Relaxed structures from a DFT study of these cases:
- solid Hf(C16H20)(BH4)2 (C16H20 has SMILES CC(C)(c1ccc[cH-]1)C(C)(C)c1ccc[cH-]1); molecular crystal, 2 formula units per primitive cell, hypothetical packing copied from the Zr analogue
- gaseous Hf(C16H20)(BH4)2 (C16H20 has SMILES CC(C)(c1ccc[cH-]1)C(C)(C)c1ccc[cH-]1); 2 formula units per primitive cell, hypothetical packing copied from the Zr analogue

They can include metastable forms, forms that only their symmetry keeps from distorting, and reference structures, such as a clean host or a free molecule. Many lattices were held, and may come from another functional.

The crystal (Hf(C16H20)(BH4)2), relaxed in rev-vdW-DF2 with the lattice free:
{"group": "P-1", "cell": {"a": 7.602, "b": 9.258, "c": 12.738, "alpha": 77.98, "beta": 78.16, "gamma": 69.36}, "sites": [["B", "2i", 0.1926, 0.8596, 0.9139], ["B", "2i", 0.3349, 0.9002, 0.5907], ["C", "2i", 0.0079, 0.6036, 0.7546], ["C", "2i", 0.0183, 0.7345, 0.1929], ["C", "2i", 0.0305, 0.8338, 0.3407], ["C", "2i", 0.0776, 0.271, 0.6245], ["C", "2i", 0.0812, 0.3367, 0.7152], ["C", "2i", 0.09, 0.8366, 0.2283], ["C", "2i", 0.1694, 0.4611, 0.7147], ["C", "2i", 0.2459, 0.5164, 0.5971], ["C", "2i", 0.2535, 0.4131, 0.9105], ["C", "2i", 0.3321, 0.3928, 0.7909], ["C", "2i", 0.3867, 0.01, 0.2848], ["C", "2i", 0.4316, 0.2201, 0.783], ["C", "2i", 0.4352, 0.0483, 0.1722], ["C", "2i", 0.4507, 0.0934, 0.8696], ["C", "2i", 0.4724, 0.846, 0.3134], ["C", "2i", 0.4831, 0.4763, 0.7559], ["H", "2i", 0.0441, 0.7123, 0.1097], ["H", "2i", 0.0452, 0.8322, 0.9207], ["H", "2i", 0.0578, 0.901, 0.3925], ["H", "2i", 0.0621, 0.6981, 0.7579], ["H", "2i", 0.0673, 0.4262, 0.1647], ["H", "2i", 0.097, 0.3515, 0.3026], ["H", "2i", 0.1308, 0.5569, 0.5469], ["H", "2i", 0.1447, 0.3568, 0.9461], ["H", "2i", 0.146, 0.2956, 0.542], ["H", "2i", 0.155, 0.0038, 0.9108], ["H", "2i", 0.1711, 0.9071, 0.176], ["H", "2i", 0.1924, 0.5376, 0.9188], ["H", "2i", 0.2336, 0.8756, 0.6786], ["H", "2i", 0.2383, 0.9229, 0.5203], ["H", "2i", 0.2865, 0.7944, 0.987], ["H", "2i", 0.2955, 0.6156, 0.5937], ["H", "2i", 0.2985, 0.822, 0.8281], ["H", "2i", 0.3053, 0.0906, 0.3418], ["H", "2i", 0.363, 0.4249, 0.5588], ["H", "2i", 0.3667, 0.0251, 0.5879], ["H", "2i", 0.3714, 0.3619, 0.9591], ["H", "2i", 0.389, 0.102, 0.9538], ["H", "2i", 0.3971, 0.1648, 0.1255], ["H", "2i", 0.4154, 0.5657, 0.1852], ["H", "2i", 0.416, 0.6032, 0.7541], ["H", "2i", 0.4354, 0.5456, 0.3245], ["H", "2i", 0.4567, 0.7838, 0.3952], ["H", "2i", 0.4854, 0.7945, 0.5839], ["Hf", "2i", 0.2614, 0.0518, 0.7487]]}

A free molecule (2 B, 16 C, 28 H and 1 Hf atoms), relaxed in rev-vdW-DF2:
47
pbc="F F F"
H 0.502 1.86 -2.99
H -0.201 0.237 -2.852
H -1.239 1.633 -3.219
H -0.868 3.449 0.027
H -1.752 3.405 -1.524
H 0.012 3.642 -1.502
H -1.78 1.692 1.482
H -3.285 0.849 1.066
H -2.928 2.424 0.339
H -3.295 1.507 -1.965
H -2.601 -0.072 -2.425
H -3.782 0.028 -1.104
H 2.745 1.11 2.295
H 3.867 0.215 0.008
H -0.846 -3.155 2.081
H -0.064 -3.719 -0.442
H 0.237 1.867 1.749
H 2.042 0.402 -1.943
H -1.789 -0.648 2.118
H -0.543 -1.569 -1.961
H 2.318 -0.963 3.639
H 0.551 -1.966 3.97
H 2.441 -3.669 -0.349
H 3.745 -2.215 -1
H 0.62 -0.485 2.662
H 1.536 -2.243 2.278
H 1.798 -1.869 -0.991
H 2.83 -2.007 0.74
C -0.374 1.299 -2.63
C -0.82 3.109 -1.016
C -2.476 1.476 0.66
C -2.931 0.542 -1.576
C -0.589 1.586 -1.132
C -1.816 0.754 -0.53
C 2.28 1.088 1.313
C 2.863 0.613 0.123
C -0.924 -2.501 1.217
C -0.525 -2.797 -0.099
C 0.933 1.452 1.025
C 1.882 0.702 -0.912
C -1.413 -1.158 1.236
C -0.745 -1.635 -0.895
C 0.687 1.249 -0.37
C -1.334 -0.619 -0.077
B 1.289 -1.413 3.187
B 2.725 -2.494 -0.412
Hf 1.016 -0.989 0.702
